Relaxed structures from a DFT study of TiBr2 adsorbed on Si-terminated TiSi(210) (axes b < c < a)

They can include metastable forms and reference structures, such as a clean host or a free molecule. Learned potentials proposed many of the starting structures, and made any amorphous part.

A slab (Br2Si32Ti33), relaxed in rev-vdW-DF2 with the first 36 atoms held:
67
Lattice="10.9641 0 0 -4.5495 8.8918 0 0 0 25" pbc="T T F"
Si -0.157 1.901 6
Si 4.657 3.206 6
Si -2.432 6.347 6
Si 2.382 7.652 6
Ti 2.087 3.151 6.142
Ti 6.984 4.295 6.142
Ti -0.188 7.597 6.142
Ti 4.709 8.741 6.142
Ti 1.447 0.019 6.636
Ti 6.344 1.162 6.636
Ti -0.828 4.465 6.636
Ti 4.069 5.608 6.636
Si 3.774 1.107 6.778
Si 8.588 2.413 6.778
Si 1.499 5.553 6.778
Si 6.313 6.859 6.778
Si 8.401 0.67 8.426
Si 2.251 1.975 8.426
Si 6.126 5.116 8.426
Si -0.024 6.421 8.426
Ti -0.319 1.92 8.568
Ti 4.578 3.064 8.568
Ti -2.594 6.366 8.568
Ti 2.303 7.51 8.568
Ti 7.73 3.234 9.062
Ti 1.663 4.377 9.062
Ti 5.455 7.68 9.062
Ti -0.612 8.823 9.062
Si 6.182 1.181 9.204
Si -0.907 4.322 9.204
Si 3.907 5.627 9.204
Si -3.182 8.768 9.204
Si -0.155 0.744 10.852
Si 3.72 3.885 10.852
Si -2.43 5.19 10.852
Si 1.445 8.331 10.852
Ti 8.231 0.719 11.008
Ti 2.17 1.825 11.034
Ti 5.964 5.108 11.027
Ti -0.105 6.272 11.036
Ti 5.325 2.01 11.499
Ti -0.753 3.146 11.507
Ti 3.044 6.435 11.508
Ti -3.005 7.585 11.504
Si 1.511 4.348 11.623
Si 5.383 7.536 11.608
Si -0.756 8.803 11.613
Si 7.628 3.132 11.69
Si 3.844 8.373 13.228
Ti -0.273 0.613 13.385
Ti 3.574 3.942 13.36
Ti -2.477 5.099 13.361
Ti 1.291 8.394 13.369
Si 1.291 2.723 13.511
Si 6.179 3.946 13.547
Si -0.961 7.182 13.509
Ti 2.931 0.831 13.756
Ti 0.639 5.26 13.765
Ti 7.871 1.848 13.929
Ti 5.566 6.408 13.882
Si 5.182 1.882 14.15
Si -0.936 3.206 14.174
Si 2.923 6.348 14.238
Si -3.188 7.662 14.161
Ti 4.205 8.232 15.624
Br 7.788 1.397 16.585
Br 5.595 6.469 16.618

A slab (Br2Si32Ti33, net moment 0.6 μB), relaxed in rev-vdW-DF2 with the first 36 atoms held:
67
Lattice="10.9641 0 0 -4.5495 8.8918 0 0 0 25" pbc="T T F"
Si -0.157 1.901 6
Si 4.657 3.206 6
Si -2.432 6.347 6
Si 2.382 7.652 6
Ti 2.087 3.151 6.142
Ti 6.984 4.295 6.142
Ti -0.188 7.597 6.142
Ti 4.709 8.741 6.142
Ti 1.447 0.019 6.636
Ti 6.344 1.162 6.636
Ti -0.828 4.465 6.636
Ti 4.069 5.608 6.636
Si 3.774 1.107 6.778
Si 8.588 2.413 6.778
Si 1.499 5.553 6.778
Si 6.313 6.859 6.778
Si 8.401 0.67 8.426
Si 2.251 1.975 8.426
Si 6.126 5.116 8.426
Si -0.024 6.421 8.426
Ti -0.319 1.92 8.568
Ti 4.578 3.064 8.568
Ti -2.594 6.366 8.568
Ti 2.303 7.51 8.568
Ti 7.73 3.234 9.062
Ti 1.663 4.377 9.062
Ti 5.455 7.68 9.062
Ti -0.612 8.823 9.062
Si 6.182 1.181 9.204
Si -0.907 4.322 9.204
Si 3.907 5.627 9.204
Si -3.182 8.768 9.204
Si -0.155 0.744 10.852
Si 3.72 3.885 10.852
Si -2.43 5.19 10.852
Si 1.445 8.331 10.852
Ti 8.237 0.69 11.046
Ti 2.173 1.824 11.039
Ti 5.955 5.142 11.027
Ti -0.11 6.274 11.034
Ti 5.324 1.993 11.528
Ti -0.749 3.145 11.496
Ti 3.052 6.461 11.488
Ti -3.007 7.585 11.512
Si 7.627 3.133 11.618
Si -0.75 8.795 11.64
Si 1.503 4.373 11.653
Si 5.369 7.567 11.669
Ti 3.597 3.919 13.285
Ti -0.174 0.636 13.358
Ti -2.459 5.064 13.352
Ti 1.328 8.418 13.361
Si 1.324 2.708 13.486
Si 6.194 3.931 13.466
Si -0.914 7.148 13.545
Si 3.947 8.417 13.517
Ti 2.969 0.836 13.799
Ti 7.861 1.925 13.776
Ti 5.602 6.345 13.945
Ti 0.724 5.216 13.964
Si 2.963 6.358 14.083
Si 5.247 1.895 14.244
Si -0.929 3.143 14.158
Si -3.156 7.641 14.177
Ti 3.503 4.557 15.716
Br 5.567 5.655 16.549
Br 1.192 4.606 16.618

A slab (Br2Si32Ti33, net moment 0.7 μB), relaxed in rev-vdW-DF2 with the first 36 atoms held:
67
Lattice="10.9641 0 0 -4.5495 8.8918 0 0 0 25" pbc="T T F"
Si -0.157 1.901 6
Si 4.657 3.206 6
Si -2.432 6.347 6
Si 2.382 7.652 6
Ti 2.087 3.151 6.142
Ti 6.984 4.295 6.142
Ti -0.188 7.597 6.142
Ti 4.709 8.741 6.142
Ti 1.447 0.019 6.636
Ti 6.344 1.162 6.636
Ti -0.828 4.465 6.636
Ti 4.069 5.608 6.636
Si 3.774 1.107 6.778
Si 8.588 2.413 6.778
Si 1.499 5.553 6.778
Si 6.313 6.859 6.778
Si 8.401 0.67 8.426
Si 2.251 1.975 8.426
Si 6.126 5.116 8.426
Si -0.024 6.421 8.426
Ti -0.319 1.92 8.568
Ti 4.578 3.064 8.568
Ti -2.594 6.366 8.568
Ti 2.303 7.51 8.568
Ti 7.73 3.234 9.062
Ti 1.663 4.377 9.062
Ti 5.455 7.68 9.062
Ti -0.612 8.823 9.062
Si 6.182 1.181 9.204
Si -0.907 4.322 9.204
Si 3.907 5.627 9.204
Si -3.182 8.768 9.204
Si -0.155 0.744 10.852
Si 3.72 3.885 10.852
Si -2.43 5.19 10.852
Si 1.445 8.331 10.852
Ti 8.23 0.697 11.021
Ti 2.167 1.826 11.032
Ti 5.963 5.123 11.052
Ti -0.11 6.288 11.056
Ti 5.338 2.008 11.521
Ti -0.728 3.152 11.518
Ti 3.046 6.449 11.498
Ti -3.013 7.592 11.525
Si 1.526 4.373 11.61
Si 5.353 7.557 11.606
Si 7.65 3.119 11.692
Si -0.762 8.824 11.69
Ti -0.213 0.643 13.244
Ti 3.608 3.931 13.349
Si 1.321 2.749 13.444
Ti -2.479 5.096 13.377
Ti 1.33 8.362 13.36
Si 3.904 8.359 13.434
Si 6.203 3.917 13.551
Si -0.965 7.196 13.57
Ti 0.699 5.301 13.767
Ti 5.596 6.36 13.78
Ti 2.918 0.861 13.968
Ti 7.937 1.882 13.967
Si 5.268 1.838 14.197
Si -0.858 3.236 14.229
Si 2.985 6.304 14.194
Si -3.247 7.649 14.205
Ti -0.073 1.025 15.638
Br 8.565 1.101 16.567
Br 2.247 1.323 16.559

A slab (Br2Si32Ti33, net moment 0.7 μB), relaxed in rev-vdW-DF2 with the first 36 atoms held:
67
Lattice="10.9641 0 0 -4.5495 8.8918 0 0 0 25" pbc="T T F"
Si -0.157 1.901 6
Si 4.657 3.206 6
Si -2.432 6.347 6
Si 2.382 7.652 6
Ti 2.087 3.151 6.142
Ti 6.984 4.295 6.142
Ti -0.188 7.597 6.142
Ti 4.709 8.741 6.142
Ti 1.447 0.019 6.636
Ti 6.344 1.162 6.636
Ti -0.828 4.465 6.636
Ti 4.069 5.608 6.636
Si 3.774 1.107 6.778
Si 8.588 2.413 6.778
Si 1.499 5.553 6.778
Si 6.313 6.859 6.778
Si 8.401 0.67 8.426
Si 2.251 1.975 8.426
Si 6.126 5.116 8.426
Si -0.024 6.421 8.426
Ti -0.319 1.92 8.568
Ti 4.578 3.064 8.568
Ti -2.594 6.366 8.568
Ti 2.303 7.51 8.568
Ti 7.73 3.234 9.062
Ti 1.663 4.377 9.062
Ti 5.455 7.68 9.062
Ti -0.612 8.823 9.062
Si 6.182 1.181 9.204
Si -0.907 4.322 9.204
Si 3.907 5.627 9.204
Si -3.182 8.768 9.204
Si -0.155 0.744 10.852
Si 3.72 3.885 10.852
Si -2.43 5.19 10.852
Si 1.445 8.331 10.852
Ti 5.956 5.142 11.021
Ti -0.108 6.271 11.032
Ti 8.238 0.678 11.052
Ti 2.165 1.842 11.056
Ti 5.321 2.003 11.498
Ti -0.739 3.146 11.525
Ti 3.064 6.454 11.521
Ti -3.003 7.597 11.518
Si 7.627 3.111 11.607
Si -0.749 8.818 11.61
Si 1.513 4.378 11.69
Si 5.375 7.564 11.692
Ti -2.488 5.09 13.244
Ti 1.333 8.377 13.349
Ti -0.203 0.649 13.377
Ti 3.605 3.916 13.36
Si 6.178 3.913 13.434
Si -0.953 7.196 13.444
Si 1.31 2.75 13.57
Si 3.928 8.363 13.551
Ti 2.974 0.854 13.767
Ti 7.871 1.914 13.78
Ti 0.643 5.306 13.968
Ti 5.662 6.328 13.967
Si 5.26 1.858 14.194
Si -0.971 3.203 14.205
Si 2.993 6.284 14.197
Si -3.132 7.681 14.228
Ti -2.347 5.466 15.637
Br 6.291 5.546 16.567
Br -0.028 5.772 16.558

A slab (Br2Si32Ti33), relaxed in rev-vdW-DF2 with the first 36 atoms held:
67
Lattice="10.9641 0 0 -4.5495 8.8918 0 0 0 25" pbc="T T F"
Si -0.157 1.901 6
Si 4.657 3.206 6
Si -2.432 6.347 6
Si 2.382 7.652 6
Ti 2.087 3.151 6.142
Ti 6.984 4.295 6.142
Ti -0.188 7.597 6.142
Ti 4.709 8.741 6.142
Ti 1.447 0.019 6.636
Ti 6.344 1.162 6.636
Ti -0.828 4.465 6.636
Ti 4.069 5.608 6.636
Si 3.774 1.107 6.778
Si 8.588 2.413 6.778
Si 1.499 5.553 6.778
Si 6.313 6.859 6.778
Si 8.401 0.67 8.426
Si 2.251 1.975 8.426
Si 6.126 5.116 8.426
Si -0.024 6.421 8.426
Ti -0.319 1.92 8.568
Ti 4.578 3.064 8.568
Ti -2.594 6.366 8.568
Ti 2.303 7.51 8.568
Ti 7.73 3.234 9.062
Ti 1.663 4.377 9.062
Ti 5.455 7.68 9.062
Ti -0.612 8.823 9.062
Si 6.182 1.181 9.204
Si -0.907 4.322 9.204
Si 3.907 5.627 9.204
Si -3.182 8.768 9.204
Si -0.155 0.744 10.852
Si 3.72 3.885 10.852
Si -2.43 5.19 10.852
Si 1.445 8.331 10.852
Ti 8.239 0.662 11.027
Ti 2.17 1.826 11.036
Ti 5.957 5.165 11.009
Ti -0.105 6.271 11.034
Ti 5.319 1.99 11.508
Ti -0.731 3.139 11.504
Ti 3.05 6.456 11.499
Ti -3.027 7.591 11.507
Si 7.658 3.09 11.607
Si 1.52 4.357 11.613
Si -0.763 8.794 11.623
Si 5.353 7.578 11.689
Si 6.12 3.926 13.229
Ti -0.202 0.653 13.361
Ti 3.566 3.948 13.368
Ti -2.548 5.059 13.386
Ti 1.3 8.388 13.359
Si 1.314 2.736 13.509
Si -0.984 7.168 13.511
Si 3.904 8.392 13.547
Ti 2.916 0.815 13.765
Ti 0.656 5.278 13.755
Ti 7.841 1.962 13.882
Ti 5.596 6.295 13.927
Si 5.199 1.902 14.238
Si -0.912 3.216 14.161
Si 2.907 6.328 14.151
Si -3.21 7.653 14.174
Ti 6.479 3.784 15.626
Br 7.871 2.019 16.616
Br 5.511 5.843 16.583
